Relaxed structures from a DFT study of the reaction H2 → H* + H* (dissociative adsorption) on bare α-Al2O3(0001)

They can include metastable forms and reference structures, such as a clean host or a free molecule. Learned potentials proposed many of the starting structures, and made any amorphous part.

A slab (Al56H2O84), relaxed in r2SCAN+rVV10 with the first 35 atoms held:
142
Lattice="12.5758 0 0 -6.2879 10.891 0 0 0 22.5" pbc="T T F"
Al 0.001 0 6
Al 8.085 1.556 6
Al 3.594 3.112 6
Al -0.897 4.668 6
Al 7.187 6.224 6
Al 2.696 7.78 6
Al -1.796 9.335 6
O 11.002 0.59 6.137
O 1.299 1.069 6.137
O 3.871 1.453 6.137
O 6.511 2.146 6.137
O 9.383 2.625 6.137
O -0.621 3.009 6.137
O 2.019 3.702 6.137
O 4.892 4.181 6.137
O 7.464 4.565 6.137
O -2.472 5.258 6.137
O 0.401 5.737 6.137
O 2.972 6.121 6.137
O 5.612 6.814 6.137
O -4.091 7.293 6.137
O -1.519 7.677 6.137
O 1.121 8.369 6.137
O 3.994 8.848 6.137
O 6.565 9.233 6.137
O -3.37 9.925 6.137
O -0.498 10.404 6.137
O 2.074 10.789 6.137
Al 5.391 1.038 7.002
Al 0.899 2.594 7.002
Al 8.984 4.149 7.002
Al 4.492 5.705 7.002
Al 0.001 7.261 7.002
Al -4.491 8.817 7.002
Al 3.594 10.373 7.002
Al 2.696 0.519 7.283
Al 10.78 2.075 7.284
Al 6.29 3.631 7.284
Al 1.797 5.187 7.283
Al -2.694 6.742 7.284
Al 5.391 8.298 7.283
Al 0.899 9.854 7.283
O 4.277 0.062 8.282
O 6.793 0.561 8.282
O 9.595 0.931 8.279
O -0.214 1.617 8.282
O 2.301 2.117 8.282
O 5.102 2.49 8.282
O 7.87 3.174 8.28
O 10.386 3.672 8.28
O 0.611 4.046 8.282
O 3.378 4.73 8.282
O 5.891 5.229 8.279
O 8.696 5.602 8.28
O -1.111 6.287 8.279
O 1.403 6.785 8.281
O 4.204 7.157 8.281
O 6.972 7.841 8.282
O -3.089 8.341 8.282
O -0.287 8.714 8.282
O 2.481 9.397 8.281
O 4.996 9.895 8.282
O -4.779 10.269 8.282
Al 0.001 0 9.177
Al 8.088 1.558 9.175
Al 3.594 3.112 9.177
Al -0.9 4.67 9.174
Al 7.187 6.221 9.175
Al 2.696 7.78 9.177
Al -1.795 9.336 9.177
Al 5.392 1.038 9.581
Al 0.898 2.594 9.581
Al 8.983 4.149 9.594
Al 4.492 5.705 9.581
Al 0.001 7.261 9.582
Al -4.49 8.815 9.582
Al 3.594 10.372 9.581
O 8.375 0.102 10.48
O 11.174 0.476 10.48
O 1.114 0.978 10.48
O 3.884 1.66 10.479
O 6.684 2.033 10.478
O 9.199 2.523 10.469
O -0.609 3.215 10.479
O 2.191 3.588 10.48
O 4.707 4.089 10.48
O 7.467 4.776 10.468
O -2.291 5.148 10.469
O 0.217 5.646 10.48
O 2.984 6.327 10.479
O 5.783 6.7 10.48
O 8.301 7.199 10.479
O -1.506 7.882 10.48
O 1.294 8.256 10.479
O 3.809 8.756 10.479
O 6.578 9.439 10.479
O -3.198 9.811 10.479
O -0.682 10.312 10.479
Al 2.696 0.519 11.476
Al 10.775 2.08 11.473
Al 6.297 3.633 11.474
Al 1.796 5.187 11.476
Al -2.696 6.734 11.475
Al 5.391 8.297 11.476
Al 0.9 9.856 11.476
Al -0.001 0.002 11.758
Al 8.088 1.564 11.755
Al 3.597 3.113 11.758
Al -0.904 4.667 11.753
Al 7.192 6.217 11.754
Al 2.695 7.78 11.758
Al -1.796 9.333 11.758
O 6.969 0.452 12.621
O 9.604 1.145 12.628
O -0.402 1.526 12.622
O 2.476 2.004 12.622
O 5.117 2.698 12.622
O 7.692 3.088 12.616
O -2.025 3.563 12.618
O 0.618 4.253 12.621
O 3.193 4.636 12.623
O 6.07 5.115 12.628
O 8.708 5.797 12.618
O -1.3 6.189 12.628
O 1.576 6.671 12.623
O 4.215 7.364 12.623
O 6.789 7.743 12.621
O -2.916 8.223 12.622
O -0.276 8.921 12.623
O 2.295 9.304 12.623
O 5.169 9.783 12.623
O -4.768 10.476 12.622
O -2.196 10.858 12.622
Al 5.391 1.037 12.745
Al 0.899 2.594 12.741
Al 4.493 5.705 12.744
Al 0 7.26 12.745
Al -4.491 8.816 12.746
Al 3.593 10.375 12.744
Al 8.984 4.149 12.882
H 9.456 3.958 14.911
H 8.738 4.181 14.977

A slab (Al56H2O84), relaxed in r2SCAN+rVV10 with the first 35 atoms held:
142
Lattice="12.5758 0 0 -6.2879 10.891 0 0 0 22.5" pbc="T T F"
Al 0.001 0 6
Al 8.085 1.556 6
Al 3.594 3.112 6
Al -0.897 4.668 6
Al 7.187 6.224 6
Al 2.696 7.78 6
Al -1.796 9.335 6
O 11.002 0.59 6.137
O 1.299 1.069 6.137
O 3.871 1.453 6.137
O 6.511 2.146 6.137
O 9.383 2.625 6.137
O -0.621 3.009 6.137
O 2.019 3.702 6.137
O 4.892 4.181 6.137
O 7.464 4.565 6.137
O -2.472 5.258 6.137
O 0.401 5.737 6.137
O 2.972 6.121 6.137
O 5.612 6.814 6.137
O -4.091 7.293 6.137
O -1.519 7.677 6.137
O 1.121 8.369 6.137
O 3.994 8.848 6.137
O 6.565 9.233 6.137
O -3.37 9.925 6.137
O -0.498 10.404 6.137
O 2.074 10.788 6.137
Al 5.39 1.038 7.002
Al 0.899 2.594 7.002
Al 8.984 4.149 7.002
Al 4.492 5.705 7.002
Al 0.001 7.261 7.002
Al -4.49 8.817 7.002
Al 3.594 10.373 7.002
Al 2.695 0.519 7.284
Al 10.78 2.074 7.284
Al 6.289 3.631 7.284
Al 1.798 5.187 7.284
Al -2.694 6.742 7.284
Al 5.39 8.299 7.284
Al 0.9 9.854 7.284
O 4.276 0.062 8.282
O 6.789 0.562 8.279
O 9.594 0.934 8.28
O -0.213 1.62 8.28
O 2.301 2.117 8.282
O 5.102 2.49 8.282
O 7.87 3.173 8.282
O 10.385 3.673 8.282
O 0.611 4.046 8.282
O 3.379 4.729 8.282
O 5.894 5.228 8.282
O 8.696 5.601 8.282
O -1.113 6.286 8.282
O 1.403 6.784 8.282
O 4.205 7.155 8.28
O 6.972 7.841 8.282
O -3.089 8.34 8.282
O -0.288 8.713 8.282
O 2.48 9.397 8.28
O 4.996 9.896 8.28
O -4.779 10.269 8.282
Al -0.002 0.002 9.175
Al 8.085 1.553 9.175
Al 3.594 3.112 9.177
Al -0.897 4.668 9.177
Al 7.187 6.224 9.177
Al 2.699 7.781 9.175
Al -1.796 9.336 9.177
Al 5.39 1.038 9.582
Al 0.899 2.593 9.582
Al 8.984 4.148 9.581
Al 4.492 5.705 9.582
Al 0.002 7.262 9.582
Al -4.492 8.818 9.582
Al 3.594 10.372 9.594
O 8.367 0.109 10.47
O 11.182 0.481 10.469
O 1.115 0.978 10.48
O 3.882 1.66 10.479
O 6.681 2.032 10.48
O 9.199 2.532 10.479
O -0.608 3.215 10.481
O 2.192 3.588 10.479
O 4.707 4.088 10.479
O 7.477 4.771 10.48
O -2.3 5.143 10.48
O 0.216 5.645 10.48
O 2.985 6.325 10.48
O 5.784 6.7 10.48
O 8.3 7.201 10.479
O -1.506 7.883 10.479
O 1.294 8.256 10.479
O 3.809 8.746 10.468
O 6.576 9.439 10.478
O -3.198 9.811 10.479
O -0.682 10.313 10.481
Al 2.693 0.519 11.476
Al 10.779 2.067 11.474
Al 6.289 3.629 11.476
Al 1.798 5.188 11.477
Al -2.694 6.743 11.476
Al 5.384 8.304 11.474
Al 0.907 9.856 11.475
Al 8.089 1.55 11.754
Al 3.594 3.112 11.759
Al -0.898 4.666 11.759
Al 7.185 6.226 11.758
Al 2.699 7.787 11.755
Al -1.793 9.336 11.758
Al 6.28 10.89 11.755
O 6.969 0.447 12.628
O 9.607 1.132 12.619
O -0.402 1.522 12.628
O 2.474 2.003 12.623
O 5.114 2.697 12.623
O 7.687 3.076 12.622
O -2.018 3.556 12.623
O 0.623 4.253 12.623
O 3.194 4.636 12.623
O 6.068 5.115 12.623
O 8.706 5.81 12.622
O -1.298 6.191 12.622
O 1.579 6.675 12.622
O 4.215 7.367 12.628
O 6.784 7.75 12.623
O -2.914 8.228 12.622
O -0.272 8.921 12.623
O 2.304 9.309 12.619
O 5.159 9.785 12.617
O -4.772 10.476 12.622
O -2.196 10.859 12.623
Al 5.392 1.037 12.746
Al 0.898 2.592 12.746
Al 8.983 4.15 12.742
Al 4.492 5.706 12.746
Al 0.002 7.261 12.746
Al -4.491 8.818 12.747
Al 3.594 10.373 12.883
H 3.542 10.871 14.921
H 3.622 10.124 14.986

A slab (Al56H2O84), relaxed in r2SCAN+rVV10 with the first 35 atoms held:
142
Lattice="12.5758 0 0 -6.2879 10.891 0 0 0 22.5" pbc="T T F"
Al 0.001 0 6
Al 8.085 1.556 6
Al 3.594 3.112 6
Al -0.897 4.668 6
Al 7.187 6.224 6
Al 2.696 7.78 6
Al -1.796 9.335 6
O 11.002 0.59 6.137
O 1.299 1.069 6.137
O 3.871 1.453 6.137
O 6.511 2.146 6.137
O 9.383 2.625 6.137
O -0.621 3.009 6.137
O 2.019 3.702 6.137
O 4.892 4.181 6.137
O 7.464 4.565 6.137
O -2.472 5.258 6.137
O 0.401 5.737 6.137
O 2.972 6.121 6.137
O 5.612 6.814 6.137
O -4.091 7.293 6.137
O -1.519 7.677 6.137
O 1.121 8.369 6.137
O 3.994 8.848 6.137
O 6.565 9.233 6.137
O -3.37 9.925 6.137
O -0.498 10.404 6.137
O 2.074 10.789 6.137
Al 5.391 1.038 7.002
Al 0.899 2.594 7.002
Al 8.984 4.149 7.002
Al 4.492 5.705 7.002
Al 0.001 7.261 7.002
Al -4.491 8.817 7.002
Al 3.594 10.373 7.002
Al 2.7 0.517 7.284
Al 10.784 2.084 7.279
Al 6.287 3.637 7.284
Al 1.796 5.185 7.285
Al -2.696 6.74 7.289
Al 5.394 8.29 7.285
Al 0.892 9.852 7.282
O 4.289 0.059 8.283
O 6.817 0.551 8.3
O 9.582 0.926 8.278
O -0.225 1.598 8.294
O 2.3 2.112 8.283
O 5.108 2.483 8.282
O 7.865 3.184 8.269
O 10.384 3.665 8.276
O 0.609 4.038 8.275
O 3.377 4.734 8.283
O 5.881 5.239 8.273
O 8.694 5.604 8.277
O -1.109 6.289 8.274
O 1.398 6.78 8.277
O 4.192 7.179 8.299
O 6.969 7.844 8.278
O -3.087 8.341 8.281
O -0.284 8.714 8.28
O 2.482 9.397 8.293
O 4.997 9.906 8.285
O -4.767 10.268 8.277
Al 8.083 1.603 9.157
Al 3.601 3.114 9.179
Al -0.901 4.674 9.176
Al 7.182 6.222 9.183
Al 2.662 7.762 9.195
Al -1.791 9.327 9.184
Al -6.251 10.87 9.185
Al 3.595 10.377 9.479
Al 5.39 1.024 9.595
Al 0.905 2.592 9.58
Al 8.98 4.169 9.628
Al 4.494 5.709 9.599
Al -0.014 7.251 9.598
Al -4.48 8.802 9.595
O 9.193 2.489 10.44
O -0.607 3.211 10.449
O 7.442 4.779 10.441
O -2.274 5.153 10.444
O 1.087 0.967 10.486
O 3.877 1.653 10.476
O 6.703 2.013 10.461
O 2.192 3.586 10.473
O 4.708 4.082 10.479
O 0.214 5.633 10.477
O 2.977 6.346 10.484
O 5.781 6.711 10.482
O 8.299 7.193 10.473
O -1.515 7.881 10.485
O 1.289 8.243 10.477
O 3.811 8.846 10.549
O 6.582 9.445 10.466
O -3.191 9.816 10.478
O -0.666 10.301 10.492
O 8.489 0.058 10.618
O 11.082 0.452 10.55
Al 10.791 2.154 11.407
Al 2.697 0.51 11.482
Al 6.32 3.648 11.503
Al 1.77 5.169 11.478
Al -2.716 6.704 11.499
Al 5.429 8.27 11.521
Al 0.879 9.822 11.544
Al 8.037 1.62 11.755
Al 3.596 3.108 11.754
Al -0.955 4.657 11.777
Al 7.22 6.186 11.774
Al 2.664 7.739 11.813
Al -1.807 9.319 11.763
Al 6.293 10.874 11.799
Al 3.586 10.267 12.037
O 6.963 0.465 12.628
O 9.609 1.075 12.643
O -0.429 1.53 12.614
O 2.461 1.999 12.615
O 5.116 2.689 12.617
O 7.73 3.121 12.59
O 10.478 3.534 12.562
O 0.591 4.233 12.614
O 3.181 4.628 12.62
O 6.062 5.112 12.632
O 8.724 5.749 12.582
O -1.31 6.179 12.64
O 1.544 6.639 12.648
O 4.212 7.336 12.62
O 6.806 7.725 12.638
O -2.919 8.217 12.632
O 2.289 9.287 12.611
O 5.146 9.773 12.585
O -4.761 10.459 12.64
O -2.194 10.854 12.628
O -0.297 8.902 12.654
Al 5.385 1.036 12.815
Al 0.884 2.584 12.786
Al 4.488 5.684 12.802
Al -0.022 7.244 12.826
Al -4.486 8.799 12.829
Al 8.98 4.167 13.3
H 9.843 1.351 13.536
H 9.039 4.07 14.89

A slab (Al56H2O84), relaxed in r2SCAN+rVV10 with the first 35 atoms held:
142
Lattice="12.5758 0 0 -6.2879 10.891 0 0 0 22.5" pbc="T T F"
Al 0.001 0 6
Al 8.085 1.556 6
Al 3.594 3.112 6
Al -0.897 4.668 6
Al 7.187 6.224 6
Al 2.696 7.78 6
Al -1.796 9.335 6
O 11.002 0.59 6.137
O 1.299 1.069 6.137
O 3.871 1.453 6.137
O 6.511 2.146 6.137
O 9.383 2.625 6.137
O -0.621 3.009 6.137
O 2.019 3.702 6.137
O 4.892 4.181 6.137
O 7.464 4.565 6.137
O -2.472 5.258 6.137
O 0.401 5.737 6.137
O 2.972 6.121 6.137
O 5.612 6.814 6.137
O -4.091 7.293 6.137
O -1.519 7.677 6.137
O 1.121 8.369 6.137
O 3.994 8.848 6.137
O 6.565 9.233 6.137
O -3.37 9.925 6.137
O -0.498 10.404 6.137
O 2.074 10.788 6.137
Al 5.39 1.038 7.002
Al 0.899 2.594 7.002
Al 8.984 4.149 7.002
Al 4.492 5.705 7.002
Al 0.001 7.261 7.002
Al -4.49 8.817 7.002
Al 3.594 10.373 7.002
Al 2.696 0.518 7.284
Al 10.781 2.069 7.28
Al 6.285 3.632 7.284
Al 1.801 5.188 7.283
Al -2.693 6.747 7.284
Al 5.388 8.301 7.286
Al 0.9 9.851 7.285
O 4.276 0.062 8.283
O 6.788 0.555 8.279
O 9.59 0.942 8.282
O -0.211 1.623 8.274
O 2.305 2.118 8.28
O 5.106 2.488 8.28
O 7.874 3.171 8.285
O 10.386 3.677 8.287
O 0.618 4.048 8.276
O 3.385 4.726 8.28
O 5.908 5.223 8.294
O 8.692 5.598 8.288
O -1.123 6.28 8.291
O 1.398 6.782 8.281
O 4.207 7.147 8.274
O 6.97 7.846 8.278
O -3.091 8.34 8.28
O -0.293 8.709 8.281
O 2.475 9.402 8.283
O 4.993 9.9 8.278
O -4.779 10.273 8.28
Al -0.002 0.005 9.174
Al 8.074 1.539 9.165
Al 3.602 3.112 9.178
Al -0.879 4.668 9.178
Al 7.187 6.245 9.186
Al 2.699 7.776 9.175
Al -1.8 9.334 9.18
Al 8.982 4.146 9.533
Al 5.382 1.028 9.59
Al 0.92 2.591 9.575
Al 4.493 5.704 9.591
Al -0.002 7.267 9.592
Al -4.499 8.829 9.589
Al 3.592 10.359 9.619
O 3.807 8.721 10.439
O 8.379 0.135 10.491
O 11.174 0.502 10.451
O 1.106 0.984 10.479
O 3.875 1.66 10.479
O 6.68 2.029 10.468
O 9.208 2.541 10.501
O -0.596 3.228 10.451
O 2.195 3.592 10.477
O 4.713 4.08 10.481
O 7.524 4.737 10.532
O -2.343 5.118 10.526
O 0.198 5.639 10.479
O 2.979 6.319 10.475
O 5.795 6.692 10.481
O 8.29 7.207 10.47
O -1.519 7.884 10.482
O 1.29 8.259 10.474
O 6.563 9.45 10.469
O -3.201 9.819 10.477
O -0.68 10.307 10.485
Al 10.832 2.082 11.374
Al 2.677 0.517 11.475
Al 6.275 3.616 11.5
Al 1.799 5.192 11.476
Al -2.709 6.773 11.499
Al 5.36 8.327 11.481
Al 0.925 9.846 11.505
Al 8.047 1.529 11.736
Al 3.588 3.109 11.759
Al -0.898 4.666 11.782
Al 7.169 6.254 11.781
Al 2.697 7.803 11.753
Al -1.793 9.346 11.76
Al 6.239 10.876 11.767
Al 8.961 4.181 12.349
O 6.954 0.446 12.638
O -0.428 1.535 12.607
O 2.467 2.002 12.625
O 5.106 2.687 12.632
O 7.705 3.055 12.602
O 10.524 3.512 12.578
O 0.618 4.24 12.626
O 3.19 4.633 12.626
O 6.057 5.116 12.622
O 8.699 5.837 12.612
O -1.297 6.196 12.627
O 1.573 6.674 12.613
O 4.207 7.362 12.627
O 6.77 7.775 12.629
O -2.928 8.252 12.629
O -0.279 8.919 12.632
O 2.325 9.328 12.587
O 5.1 9.794 12.575
O -4.796 10.487 12.623
O -2.21 10.862 12.628
O 9.604 1.076 12.708
Al 5.378 1.03 12.8
Al 0.892 2.58 12.773
Al 4.483 5.706 12.787
Al 0.003 7.263 12.795
Al -4.505 8.835 12.803
H 9.751 1.682 13.45
Al 3.607 10.204 13.364
H 3.606 10.38 14.937
